Relaxed surfaces of Sr2CuLiAs2 (Pmmn)

Miller indices refer to the conventional cell with roughly a = 4.3 Å, b = 8.3 Å, c = 7.5 Å. A slab's termination, or an adsorbate's site, needn't be the most stable one. Unless it was free, the lattice is the bulk crystal's, which may come from another functional.

A (001) slab (8 As, 4 Cu, 4 Li and 8 Sr atoms), relaxed in r2SCAN+rVV10:
24
Lattice="4.3294 0 0 0 8.3377 0 0 0 31.6862" pbc="T T F"
Li 3.247 6.253 7.722
As 1.082 6.253 8.996
Sr 3.247 4.215 10.276
Sr 3.247 8.291 10.276
As 1.082 2.084 11.419
Cu 1.082 6.253 11.464
Cu 3.247 2.084 12.678
As 3.247 6.253 12.695
Sr 1.082 0.036 13.901
Sr 1.082 4.133 13.901
As 3.247 2.084 15.162
Li 3.247 6.253 15.247
Li 1.082 2.084 16.439
As 1.082 6.253 16.524
Sr 3.247 4.205 17.786
Sr 3.247 8.302 17.786
As 1.082 2.084 18.991
Cu 1.082 6.253 19.008
Cu 3.247 2.084 20.222
As 3.247 6.253 20.267
Sr 1.082 0.047 21.41
Sr 1.082 4.122 21.41
As 3.247 2.084 22.69
Li 1.082 2.084 23.964

A (011) slab (8 As, 4 Cu, 4 Li and 8 Sr atoms), relaxed in r2SCAN+rVV10:
24
Lattice="4.3294 0 0 0 11.2423 0 0 0 24.6909" pbc="T T F"
Li 3.247 4.548 7.529
As 1.082 9.894 7.799
Sr 3.247 7.686 8.109
Sr 1.082 1.689 8.359
As 1.082 5.025 8.562
Cu 3.247 10.707 8.602
Cu 1.082 6.754 10.407
As 3.247 1.159 10.512
Sr 3.247 4.43 10.944
Sr 1.082 9.943 10.876
As 3.247 7.528 11.326
Li 1.082 1.976 11.518
Li 3.247 9.266 13.173
As 1.082 3.714 13.365
Sr 1.082 6.812 13.747
Sr 3.247 1.299 13.814
As 1.082 10.083 14.179
Cu 3.247 4.488 14.284
Cu 1.082 0.535 16.089
As 3.247 6.218 16.129
Sr 3.247 9.554 16.332
Sr 1.082 3.556 16.582
As 3.247 1.348 16.892
Li 1.082 6.695 17.162

A (111) slab (12 As, 6 Cu, 6 Li and 12 Sr atoms), relaxed in r2SCAN+rVV10:
36
Lattice="8.6957 0 0 2.1555 9.1441 0 0 0 25.6" pbc="T T F"
Li 4.227 8.306 7.841
Sr 4.566 1.56 8.002
Cu 8.663 8.066 8.455
As 6.434 7.765 8.977
As 2.168 7.965 9.039
Li 8.682 1.621 9.12
Sr 8.655 5.158 9.411
Sr 4.375 5.321 9.426
As 2.314 2.947 9.538
As 6.464 2.995 9.736
Cu 4.338 2.465 10.94
Sr 2.197 0.109 11.158
Sr 6.53 0.121 11.209
Li 2.13 6.779 11.262
Cu 6.513 6.757 11.289
As 4.372 6.196 12.44
As 8.639 6.277 12.387
Sr 2.044 3.755 12.763
Sr 6.651 3.847 12.837
As 8.752 1.326 13.213
As 4.323 1.407 13.16
Cu 2.183 0.845 14.311
Li 6.566 0.824 14.338
Sr 2.165 7.482 14.391
Sr 6.499 7.493 14.442
Cu 4.357 5.138 14.66
As 2.231 4.608 15.864
As 6.381 4.655 16.062
Sr 4.321 2.281 16.174
Sr 8.737 2.444 16.189
Li 8.71 5.981 16.48
As 8.684 8.781 16.561
As 4.417 8.981 16.623
Cu 2.188 8.681 17.145
Sr 4.13 6.043 17.598
Li 6.624 8.441 17.759

A (012) slab (12 As, 6 Cu, 6 Li and 12 Sr atoms), relaxed in r2SCAN+rVV10:
36
Lattice="4.3294 0 0 0 18.3014 0 0 0 28.5214" pbc="T T F"
Li 3.247 5.504 7.684
As 1.082 5.995 8.857
Sr 3.247 8.498 9.096
As 1.082 10.753 9.478
Cu 3.247 11.28 10.476
Sr 3.247 4.732 10.838
Sr 1.082 13.454 10.936
Cu 1.082 7.042 11.077
Li 3.247 16.424 11.07
As 3.247 7.483 12.238
As 1.082 16.657 12.202
Sr 1.082 9.895 12.441
Sr 3.247 0.831 12.674
As 3.247 12.351 12.828
As 1.082 3.21 12.865
Cu 3.247 3.752 13.971
Li 1.082 12.781 14.04
Sr 1.082 6.127 14.231
Sr 3.247 15.282 14.29
Li 3.247 8.628 14.481
Cu 1.082 17.657 14.55
As 1.082 9.058 15.693
As 3.247 18.198 15.657
Sr 1.082 2.276 15.847
Sr 3.247 11.514 16.081
As 3.247 4.752 16.319
As 1.082 13.926 16.284
Cu 3.247 14.367 17.445
Li 1.082 4.985 17.452
Sr 3.247 7.955 17.586
Sr 1.082 16.677 17.684
Cu 1.082 10.128 18.046
As 3.247 10.656 19.043
Sr 1.082 12.91 19.426
As 3.247 15.414 19.665
Li 1.082 15.905 20.838
